Relaxed structures: Pm-3m SrHg(110) on Pm-3m LaAlO3(110)

1 cell of SrHg(110) on 1 of LaAlO3(110), with [001] along [001]; the film is strained by −4.4% and −4.4% in the plane and +3.0% along its normal. The learned potential PET-MAD placed the film on the substrate, for up to three pairs of terminations. DFT then relaxed up to 6 Å on each side of the interface, with the rest of the substrate held and the rest of the film rigid, and the same atoms of each slab alone.

The interface (7 Al, 5 Hg, 7 La, 21 O and 5 Sr atoms), relaxed in r2SCAN+rVV10:
45
Lattice="3.7748 0 0 0 5.3384 0 0 0 44.8" pbc="T T F"
O 1.888 4.324 6.62
O 0.001 2.528 7.521
La 0.001 5.275 7.585
Al 1.889 2.824 7.694
O 1.889 1.278 8.829
O 1.887 3.895 9.146
O 0 0.019 10.305
Al 1.888 0.003 10.304
La 3.773 2.647 10.33
O 1.888 1.38 11.598
O 1.89 4.064 11.713
La 0 0 12.981
O 0 2.669 12.981
Al 1.887 2.669 12.981
O 1.887 1.335 14.315
O 1.887 4.004 14.315
O 0 0 15.65
Al 1.887 0 15.65
La 0 2.669 15.65
O 1.887 1.335 16.985
O 1.887 4.004 16.985
La 0 0 18.319
O 0 2.669 18.319
Al 1.887 2.669 18.319
O 1.887 4.048 19.608
O 1.887 1.375 19.707
O 0.001 0.015 20.998
La 0 2.659 20.985
Al 1.888 5.324 21
O 1.887 3.901 22.209
O 1.887 1.237 22.459
Al 1.887 2.727 23.613
La 0 0.011 23.716
O 0 2.583 23.674
O 1.888 4.058 24.851
Sr 0.001 3.207 26.378
Hg 1.889 0.676 26.649
Hg 1.889 3.456 29.297
Sr 0.002 0.736 29.368
Hg 1.889 0.745 32.146
Sr 0.002 3.414 32.146
Sr 0.003 0.744 34.941
Hg 1.891 3.415 35.182
Hg 1.886 0.747 37.657
Sr 0.002 3.416 38.044

The slab of Pm-3m LaAlO3(110) alone (7 Al, 7 La and 21 O atoms), relaxed in r2SCAN+rVV10:
35
Lattice="3.7748 0 0 0 5.3384 0 0 0 32" pbc="T T F"
O 1.888 4.324 6.971
O 0.001 2.528 7.872
La 0.001 5.275 7.936
Al 1.889 2.824 8.045
O 1.889 1.278 9.18
O 1.887 3.895 9.497
O 0 0.019 10.656
Al 1.888 0.003 10.655
La 3.773 2.647 10.681
O 1.888 1.38 11.949
O 1.89 4.064 12.063
La 0 0 13.331
O 0 2.669 13.331
Al 1.887 2.669 13.331
O 1.887 1.335 14.666
O 1.887 4.004 14.666
O 0 0 16
Al 1.887 0 16
La 0 2.669 16
O 1.887 1.335 17.335
O 1.887 4.004 17.335
La 0 0 18.67
O 0 2.669 18.67
Al 1.887 2.669 18.67
O 1.887 4.072 19.939
O 1.887 1.39 20.07
La 0 2.643 21.332
O 0 0.024 21.36
Al 1.887 0.001 21.356
O 1.887 3.885 22.505
O 1.888 1.27 22.846
Al 1.888 2.828 23.96
O 0 2.532 24.123
La 0 5.287 24.097
O 1.888 4.311 25.033

The strained slab of Pm-3m SrHg(110) alone (5 Hg and 5 Sr atoms), relaxed in r2SCAN+rVV10:
10
Lattice="3.7748 0 0 0 5.3384 0 0 0 25.6" pbc="T T F"
Sr 0.008 3.371 6.959
Hg 1.896 0.702 7.428
Hg 1.896 3.373 9.785
Sr 0.009 0.704 10.059
Hg 1.896 0.706 12.791
Sr 0.008 3.375 12.791
Sr 0.009 0.705 15.586
Hg 1.898 3.375 15.827
Hg 1.892 0.707 18.302
Sr 0.008 3.376 18.689
